Relaxed structures: I4/mmm Ba2ZnN2(101) on P42/mnm SnO2(110)

3 cells of Ba2ZnN2(101) on 4 of SnO2(110), with [13-1] along [1-12]; the film is strained by +3.1% and −0.9% in the plane and −0.3% along its normal. The learned potential PET-MAD placed the film on the substrate, for up to three pairs of terminations. DFT then relaxed up to 6 Å on each side of the interface, with the rest of the substrate held and the rest of the film rigid, and the same atoms of each slab alone.

The interface (36 Ba, 36 N, 96 O, 48 Sn and 18 Zn atoms), relaxed in r2SCAN+rVV10:
234
Lattice="6.4097 6.7203 0 -6.4097 6.7203 0 0 0 57.6" pbc="T T F"
O -0.001 0 6.732
O -3.206 6.721 6.732
O -0.001 6.721 6.732
O 3.204 6.721 6.732
O -1.602 2.111 7.905
O 1.602 2.111 7.905
O -1.603 4.6 7.903
O 1.602 4.6 7.903
Sn -4.808 6.716 7.898
Sn -1.603 6.716 7.898
Sn 1.602 6.716 7.898
Sn 4.807 6.716 7.898
O -1.602 8.831 7.905
O 1.602 8.831 7.905
O -1.603 11.32 7.903
O 1.602 11.32 7.903
Sn -0.001 3.356 8.168
Sn -3.206 10.076 8.168
Sn -0.001 10.076 8.168
Sn 3.204 10.076 8.168
O -3.203 6.716 9.345
O 0.001 6.716 9.345
O 3.206 6.716 9.345
O 0.001 13.437 9.345
O -0.001 3.359 10.161
O 3.204 3.359 10.161
O 0 10.08 10.161
O 3.204 10.08 10.161
O -4.807 5.403 11.44
O -1.602 5.403 11.44
O 1.602 5.403 11.44
O 4.807 5.403 11.44
Sn -3.205 6.718 11.392
Sn 0 6.718 11.392
Sn 3.205 6.718 11.392
O -4.807 8.033 11.439
O -1.602 8.033 11.439
O 1.602 8.033 11.439
O 4.807 8.033 11.439
Sn 0 13.438 11.392
Sn -1.603 3.358 11.481
Sn 1.602 3.358 11.481
Sn -1.603 10.078 11.481
Sn 1.602 10.078 11.481
O -3.205 3.36 12.738
O 0 3.36 12.738
O 3.205 3.36 12.738
O 0 10.08 12.738
O 0 0 13.486
O -3.205 6.72 13.486
O 0 6.72 13.486
O 3.205 6.72 13.486
O -1.602 2.054 14.792
O 1.602 2.054 14.792
Sn -3.205 3.36 14.792
Sn 0 3.36 14.792
Sn 3.205 3.36 14.792
O -1.602 4.666 14.792
O 1.602 4.666 14.792
Sn -4.807 6.72 14.792
Sn -1.602 6.72 14.792
Sn 1.602 6.72 14.792
Sn 4.807 6.72 14.792
O -1.602 8.774 14.792
O 1.602 8.774 14.792
Sn 0 10.08 14.792
O -1.602 11.386 14.792
O 1.602 11.386 14.792
O 0 0 16.098
O -3.205 6.72 16.098
O 0 6.72 16.098
O 3.205 6.72 16.098
O -3.205 3.36 16.846
O 0 3.36 16.846
O 3.205 3.36 16.846
O 0 10.08 16.846
Sn 0 0 18.152
Sn -1.602 3.36 18.152
Sn 1.602 3.36 18.152
O -4.807 5.414 18.152
O -1.602 5.414 18.152
O 1.602 5.414 18.152
O 4.807 5.414 18.152
Sn -3.205 6.72 18.152
Sn 0 6.72 18.152
Sn 3.205 6.72 18.152
O -4.807 8.026 18.152
O -1.602 8.026 18.152
O 1.602 8.026 18.152
O 4.807 8.026 18.152
Sn -1.602 10.08 18.152
Sn 1.602 10.08 18.152
O -3.205 3.36 19.458
O 0 3.36 19.458
O 3.205 3.36 19.458
O 0 10.08 19.458
O 0 0 20.206
O -3.205 6.72 20.206
O 0 6.72 20.206
O 3.205 6.72 20.206
O -1.6 2.047 21.533
O 1.6 2.047 21.533
Sn -3.203 3.359 21.539
Sn 0 3.359 21.538
Sn 3.204 3.359 21.539
O -1.6 4.67 21.531
O 1.6 4.67 21.532
Sn -4.807 6.718 21.474
Sn -1.603 6.72 21.474
Sn 1.603 6.72 21.474
Sn 4.807 6.718 21.474
O -1.604 8.767 21.53
O 1.604 8.767 21.53
Sn 0 10.08 21.537
O -1.605 11.391 21.527
O 1.604 11.391 21.527
O 0 0.001 22.805
O -3.205 6.717 22.805
O 0 6.712 22.804
O 3.205 6.717 22.805
O -3.191 3.36 23.606
O 0.001 3.361 23.62
O 3.192 3.361 23.607
O 0 10.082 23.596
Sn -3.204 6.718 24.805
Sn 0.001 6.721 24.804
Sn 3.206 6.718 24.805
Sn 0.001 13.432 24.805
Sn -1.588 3.356 24.993
Sn 1.591 3.356 24.993
O -1.604 7.99 25.05
O 1.605 7.99 25.048
Sn -1.612 10.077 24.975
Sn 1.612 10.077 24.973
O -4.805 5.445 25.06
O -1.6 5.448 25.085
O 1.602 5.448 25.088
O 4.805 5.445 25.061
O -4.811 7.988 25.078
O 4.813 7.988 25.077
O 0.001 10.069 26.207
O 3.204 10.074 26.246
O 0.001 3.369 26.317
O -3.203 10.075 26.251
Ba -2.086 3.529 28.57
Ba 2.016 3.519 28.558
Ba -0.042 10.187 28.715
N -2.168 5.807 29.86
N 2.08 5.798 29.855
N -0.041 12.525 29.913
Zn -0.04 0.869 30.012
Zn -2.198 7.593 29.97
Zn 2.117 7.587 29.963
N -0.037 2.643 30.421
N -2.217 9.369 30.375
N 2.14 9.365 30.367
Ba -4.289 5.103 31.307
Ba -0.039 5.12 31.317
Ba 4.205 5.106 31.307
Ba -4.318 8.879 32.444
Ba 4.237 8.878 32.445
Ba -0.041 8.873 32.48
N -2.18 4.546 33.425
N 2.094 4.546 33.425
N -0.042 11.258 33.435
Zn -2.179 6.301 33.87
Zn 2.095 6.301 33.87
Zn -0.042 13.021 33.87
N -0.04 1.288 34.486
N -2.176 8.008 34.486
N 2.097 8.008 34.486
Ba -0.04 3.764 35.23
Ba -2.176 10.484 35.23
Ba 2.097 10.484 35.23
Ba -4.316 7.586 36.441
Ba -0.043 7.586 36.441
Ba 4.23 7.586 36.441
N -2.181 3.343 37.175
N 2.092 3.343 37.175
N -0.044 10.063 37.175
Zn -2.179 5.045 37.803
Zn 2.095 5.045 37.803
Zn -0.042 11.765 37.803
N -2.176 6.752 38.42
N 2.097 6.752 38.42
N 6.37 6.752 38.42
Ba -0.04 2.508 39.164
Ba -2.176 9.228 39.164
Ba 2.097 9.228 39.164
Ba -4.316 6.331 40.375
Ba -0.043 6.331 40.375
Ba 4.23 6.331 40.375
N -4.317 8.807 41.109
N -0.044 8.807 41.109
N 4.229 8.807 41.109
Zn -2.179 3.789 41.737
Zn 2.095 3.789 41.737
Zn -0.042 10.51 41.737
N -2.176 5.497 42.354
N 2.097 5.497 42.354
N -0.04 12.217 42.354
Ba -0.04 1.252 43.098
Ba -2.176 7.973 43.098
Ba 2.097 7.973 43.098
Ba -4.316 5.075 44.309
Ba -0.043 5.075 44.309
Ba 4.23 5.075 44.309
N -4.317 7.552 45.043
N -0.044 7.552 45.043
N 4.229 7.552 45.043
Zn -2.179 2.534 45.671
Zn 2.095 2.534 45.671
Zn -0.042 9.254 45.671
N -2.18 4.298 46.145
N 2.093 4.298 46.145
N -0.043 11.018 46.145
Ba -2.174 6.623 47.041
Ba 2.099 6.623 47.041
Ba -0.037 13.344 47.041
Ba -0.044 3.606 48.188
Ba -2.18 10.326 48.188
Ba 2.093 10.326 48.188
N -4.319 6.024 49.361
N -0.045 6.024 49.361
N 4.228 6.024 49.361
N -2.18 2.925 49.701
N 2.093 2.925 49.701
Zn -4.314 7.847 49.66
Zn -0.041 7.847 49.66
Zn 4.232 7.847 49.66
N -0.043 9.645 49.701
Ba -2.177 5.142 50.834
Ba 2.096 5.142 50.834
Ba -0.04 11.863 50.834

The strained slab of I4/mmm Ba2ZnN2(101) alone (36 Ba, 36 N and 18 Zn atoms), relaxed in r2SCAN+rVV10:
90
Lattice="6.4097 6.7203 0 -6.4097 6.7203 0 0 0 35.84" pbc="T T F"
Ba -2.178 3.566 6.878
Ba 2.095 3.566 6.878
Ba -0.042 10.287 6.878
Zn -0.042 0.893 8.024
N -2.179 5.814 7.957
N 2.094 5.814 7.957
Zn -2.179 7.613 8.023
Zn 2.095 7.613 8.023
N -0.042 12.534 7.957
N -0.042 2.721 8.329
N -2.179 9.441 8.328
N 2.094 9.441 8.327
Ba -4.315 5.147 9.494
Ba -0.042 5.148 9.495
Ba 4.231 5.147 9.495
Ba -4.314 8.821 10.655
Ba -0.04 8.821 10.655
Ba 4.234 8.821 10.655
N -2.18 4.462 11.536
N 2.093 4.462 11.536
N -0.043 11.182 11.536
Zn -2.179 6.218 12.022
Zn 2.095 6.217 12.022
Zn -0.042 12.938 12.022
N -0.04 1.204 12.639
N -2.176 7.925 12.639
N 2.097 7.925 12.639
Ba -0.04 3.68 13.383
Ba -2.176 10.4 13.383
Ba 2.097 10.4 13.383
Ba -4.316 7.503 14.594
Ba -0.043 7.503 14.594
Ba 4.23 7.503 14.594
N -2.181 3.259 15.328
N 2.092 3.259 15.328
N -0.044 9.98 15.328
Zn -2.179 4.962 15.956
Zn 2.095 4.962 15.956
Zn -0.042 11.682 15.956
N -2.176 6.669 16.573
N 2.097 6.669 16.573
N -0.04 13.389 16.573
Ba -0.04 2.424 17.317
Ba -2.176 9.145 17.317
Ba 2.097 9.145 17.317
Ba -4.316 6.247 18.528
Ba -0.043 6.247 18.528
Ba 4.23 6.247 18.528
N -4.317 8.724 19.262
N -0.044 8.724 19.262
N 4.229 8.724 19.262
Zn -2.179 3.706 19.89
Zn 2.095 3.706 19.89
Zn -0.042 10.426 19.89
N -2.176 5.413 20.506
N 2.097 5.413 20.506
N -0.04 12.133 20.506
Ba -0.04 1.169 21.251
Ba -2.176 7.889 21.251
Ba 2.097 7.889 21.251
Ba -4.316 4.991 22.462
Ba -0.043 4.991 22.462
Ba 4.23 4.991 22.462
N -4.317 7.468 23.196
N -0.044 7.468 23.196
N 4.229 7.468 23.196
Zn -2.179 2.45 23.824
Zn 2.095 2.45 23.824
Zn -0.042 9.171 23.824
N -2.18 4.215 24.298
N 2.093 4.215 24.298
N -0.043 10.935 24.298
Ba -2.174 6.54 25.194
Ba 2.099 6.54 25.194
Ba -0.037 13.26 25.194
Ba -0.044 3.522 26.34
Ba -2.18 10.242 26.34
Ba 2.093 10.242 26.34
N -4.319 5.941 27.514
N -0.046 5.941 27.514
N 4.228 5.941 27.514
Zn -4.314 7.763 27.812
Zn -0.041 7.763 27.812
Zn 4.232 7.763 27.812
N -2.18 2.842 27.854
N 2.093 2.842 27.854
N -0.043 9.562 27.854
Ba -2.177 5.059 28.987
Ba 2.096 5.059 28.987
Ba -0.04 11.779 28.987
